Relaxed structures: Fm-3m LaS(100) on P63/mmc Ti3Al(0001)

5 cells of LaS(100) on 3 of Ti3Al(0001), with [001] along [11-20]; the film is strained by +1.7% and −2.1% in the plane and +0.3% along its normal. The learned potential PET-MAD placed the film on the substrate, for up to three pairs of terminations. DFT then relaxed up to 6 Å on each side of the interface, with the rest of the substrate held and the rest of the film rigid, and the same atoms of each slab alone.

The interface (15 Al, 20 La, 20 S and 45 Ti atoms), relaxed in r2SCAN+rVV10:
100
Lattice="5.7405 0 0 -2.8702 14.9142 0 0 0 34.56" pbc="T T F"
Al -0.004 3.312 6.824
Al 2.866 8.283 6.824
Al -0.004 13.255 6.824
Ti 1.517 0.874 6.93
Ti 4.214 0.877 6.923
Ti 2.867 3.208 6.927
Ti 1.344 5.848 6.923
Ti 4.387 5.845 6.93
Ti -0.003 8.179 6.927
Ti -1.526 10.82 6.923
Ti 1.517 10.817 6.93
Ti 2.867 13.15 6.927
Ti 0.002 1.684 9.153
Al 2.871 1.658 9.209
Ti 1.416 4.131 9.152
Ti 4.327 4.133 9.154
Al 0.001 6.63 9.209
Ti 2.872 6.656 9.153
Ti -1.455 9.102 9.152
Ti 1.457 9.104 9.154
Ti 0.002 11.627 9.153
Al 2.871 11.601 9.209
Ti -1.413 14.076 9.154
Ti 1.416 14.074 9.152
Ti 1.465 0.846 11.494
Ti 4.276 0.846 11.494
Al 0 3.314 11.494
Ti 2.87 3.28 11.494
Ti 1.405 5.817 11.494
Ti 4.335 5.817 11.494
Ti 0 8.251 11.494
Al 2.87 8.286 11.494
Ti -1.465 10.789 11.494
Ti 1.465 10.789 11.494
Ti 2.87 13.223 11.494
Al 0 13.257 11.494
Ti 0.056 1.691 13.742
Ti -0.037 11.593 13.739
Al 2.835 1.663 13.785
Ti 4.365 4.084 13.822
Ti 1.458 4.177 13.777
Al -0.005 6.618 13.813
Ti 2.887 6.634 13.819
Ti 1.479 9.033 13.793
Ti -1.422 9.132 13.818
Al 2.917 11.617 13.829
Ti 1.382 13.959 13.819
Ti -1.494 14.144 13.806
Ti 4.356 0.806 15.799
Ti 1.355 10.741 15.82
Al 0.132 3.243 15.998
Al 2.918 8.286 16.017
Al -0.193 13.198 15.957
Ti 3.03 3.265 16.141
Ti 4.383 5.655 16.119
Ti 1.43 5.865 16.095
Ti 0.005 8.206 16.142
Ti 1.545 0.894 16.39
Ti -1.525 10.655 16.423
Ti 2.601 13.184 16.423
S 4.081 4.292 18.634
S 1.186 7.243 18.599
La 4.439 1.263 18.719
La 1.523 10.282 18.719
La 1.227 4.22 18.834
S 1.577 1.225 18.909
La 4.07 7.308 18.867
S -1.355 10.306 18.923
La -0.988 13.223 18.938
S 1.914 13.222 18.911
S 4.393 1.301 21.712
La 4.294 4.288 21.732
La 1.422 7.251 21.725
S 1.507 10.235 21.709
La 1.524 1.306 21.779
S 1.433 4.285 21.769
S 4.306 7.254 21.784
La -1.36 10.231 21.788
S -1.279 13.225 21.825
La 1.603 13.227 21.779
S 1.499 1.297 24.691
La 4.371 1.298 24.7
La 1.501 4.281 24.7
S 4.369 4.28 24.691
La -1.369 7.264 24.7
S 1.499 7.262 24.691
S -1.371 10.245 24.691
La 1.501 10.247 24.7
La -1.369 13.229 24.7
S 1.499 13.228 24.691
La 1.498 1.297 27.499
La 4.369 4.28 27.499
La 1.498 7.263 27.499
La -1.372 10.246 27.499
La 1.498 13.229 27.499
S 4.369 1.297 27.752
S 1.499 4.28 27.752
S -1.371 7.263 27.752
S 1.499 10.245 27.752
S -1.371 13.228 27.752

The strained slab of Fm-3m LaS(100) alone (20 La and 20 S atoms), relaxed in r2SCAN+rVV10:
40
Lattice="5.7405 0 0 -2.8702 14.9142 0 0 0 22.4" pbc="T T F"
S 1.516 1.292 6.684
S 4.386 4.275 6.684
S 1.516 7.258 6.684
S -1.354 10.241 6.684
S 1.516 13.224 6.684
La 4.387 1.292 6.944
La 1.516 4.275 6.944
La -1.354 7.258 6.944
La 1.516 10.241 6.944
La -1.354 13.223 6.944
La 1.517 1.291 9.712
La 4.387 4.274 9.712
La 1.516 7.257 9.712
La -1.353 10.239 9.712
La 1.517 13.222 9.712
S 4.388 1.291 9.759
S 1.517 4.274 9.759
S -1.353 7.257 9.759
S 1.518 10.239 9.759
S -1.353 13.223 9.759
S 1.517 1.288 12.654
La 4.389 1.29 12.663
La 1.519 4.273 12.663
S 4.387 4.271 12.654
La -1.352 7.255 12.663
S 1.517 7.254 12.654
S -1.354 10.237 12.654
La 1.519 10.238 12.663
La -1.352 13.221 12.663
S 1.517 13.22 12.654
La 1.516 1.289 15.462
La 4.386 4.272 15.462
La 1.516 7.255 15.462
La -1.354 10.237 15.462
La 1.516 13.22 15.462
S 4.387 1.289 15.715
S 1.517 4.271 15.715
S -1.354 7.254 15.715
S 1.517 10.237 15.715
S -1.354 13.22 15.715
